Relaxed structures: P42/mnm CrO2(110) on Fm-3m CaSe(100)

2 cells of CrO2(110) on 2 of CaSe(100), with [1-10] along [001]; the film is strained by +1.6% and −5.0% in the plane and +1.9% along its normal. The learned potential PET-MAD placed the film on the substrate, for up to three pairs of terminations. DFT then relaxed up to 6 Å on each side of the interface, with the rest of the substrate held and the rest of the film rigid, and the same atoms of each slab alone.

The interface (14 Ca, 16 Cr, 32 O and 14 Se atoms), relaxed in r2SCAN+rVV10:
76
Lattice="4.1864 4.1864 0 -4.1864 4.1864 0 0 0 44.8" pbc="T T F"
Se -2.093 2.092 6.575
Se -2.093 6.279 6.575
Ca -4.186 4.185 6.687
Ca 0.001 4.185 6.687
Ca -2.093 2.093 9.54
Ca 2.094 2.093 9.54
Se -0.002 4.186 9.582
Se 4.185 4.186 9.582
Ca 0 0 12.519
Se -2.093 2.093 12.519
Se 2.093 2.093 12.519
Ca 0 4.186 12.519
Se 0 0 15.479
Ca -2.093 2.093 15.479
Ca 2.093 2.093 15.479
Se 0 4.186 15.479
Ca 0 0 18.44
Se -2.093 2.093 18.44
Se 2.093 2.093 18.44
Ca 0 4.186 18.44
Se 0.013 0.019 21.426
Ca 2.099 2.107 21.357
Se -0.019 4.173 21.425
Ca 2.079 6.273 21.358
Se 1.856 6.036 24.204
Se -1.845 6.521 24.203
Ca -0.206 3.966 24.616
Ca -3.961 4.397 24.617
O 0.029 2.076 26.134
O -2.07 4.165 26.134
O 0.288 4.431 27.081
O -0.238 8.091 27.081
Cr -1.03 3.121 27.404
Cr -3.114 5.223 27.404
O 1.884 6.021 27.399
O -1.829 6.495 27.399
Cr 2.119 4.163 27.54
Cr 0.029 6.26 27.54
O 0.025 2.077 28.625
O -2.071 4.168 28.625
O 2.12 4.164 29.302
O 0.029 6.259 29.302
Cr 0.028 2.071 30.525
O -1.836 2.3 30.522
O -0.197 3.94 30.52
Cr -2.065 4.164 30.526
O -3.934 4.389 30.52
O -2.294 6.029 30.523
Cr 1.078 5.221 30.578
Cr -1.028 7.301 30.578
O 2.12 4.166 31.751
O 0.027 6.259 31.751
O 0.027 2.073 32.419
O -2.066 4.166 32.419
Cr -1.02 3.119 33.672
Cr 2.12 4.166 33.672
O 0.247 4.386 33.672
Cr -3.113 5.212 33.672
O 1.9 6.039 33.672
Cr 0.027 6.259 33.672
O -1.846 6.479 33.672
O -0.193 8.132 33.672
O 0.027 2.073 34.925
O -2.066 4.166 34.925
O 2.12 4.166 35.594
O 0.027 6.259 35.594
Cr 0.027 2.073 36.847
O -1.846 2.293 36.847
O -0.193 3.945 36.847
Cr -2.066 4.166 36.847
O -3.939 4.386 36.847
Cr 1.073 5.212 36.847
O -2.287 6.039 36.847
Cr -1.02 7.306 36.847
O 2.12 4.166 38.1
O 0.027 6.259 38.1

The strained slab of P42/mnm CrO2(110) alone (16 Cr and 32 O atoms), relaxed in r2SCAN+rVV10:
48
Lattice="4.1864 4.1864 0 -4.1864 4.1864 0 0 0 25.6" pbc="T T F"
O -2.039 4.141 6.793
O -0.113 2.217 6.924
Cr -1.127 3.23 7.769
O 2.326 2.328 7.928
O 3.962 3.963 7.926
O 0.214 4.447 8.033
O 1.841 6.075 8.031
Cr 0.978 1.125 8.224
Cr 2.089 4.201 8.236
Cr -0.015 6.304 8.287
O -2.1 4.205 9.294
O 0.019 2.087 9.354
O 2.106 4.182 10.019
O -0.006 6.294 10.039
O -1.856 2.321 11.227
O -0.217 3.96 11.225
Cr -2.078 4.182 11.222
O -3.947 4.412 11.242
O -2.308 6.051 11.24
Cr 0.013 2.091 11.261
Cr 3.145 3.145 11.297
Cr 1.057 5.234 11.285
O 2.103 4.187 12.466
O 0.01 6.281 12.466
O 0.01 2.094 13.134
O -2.084 4.187 13.134
Cr -1.037 3.141 14.387
Cr 2.103 4.187 14.387
O 0.23 4.408 14.387
Cr -3.13 5.234 14.387
O 1.882 6.06 14.387
Cr 0.01 6.281 14.387
O -1.863 6.501 14.387
O -0.211 8.153 14.387
O 0.01 2.094 15.64
O -2.084 4.187 15.64
O 2.103 4.187 16.308
O 0.01 6.281 16.308
Cr 0.01 2.094 17.561
O -1.863 2.315 17.561
O -0.211 3.967 17.561
Cr -2.084 4.187 17.561
O -3.957 4.408 17.561
Cr 1.056 5.234 17.561
O -2.304 6.06 17.561
Cr -1.037 7.327 17.561
O 2.103 4.187 18.814
O 0.01 6.281 18.814
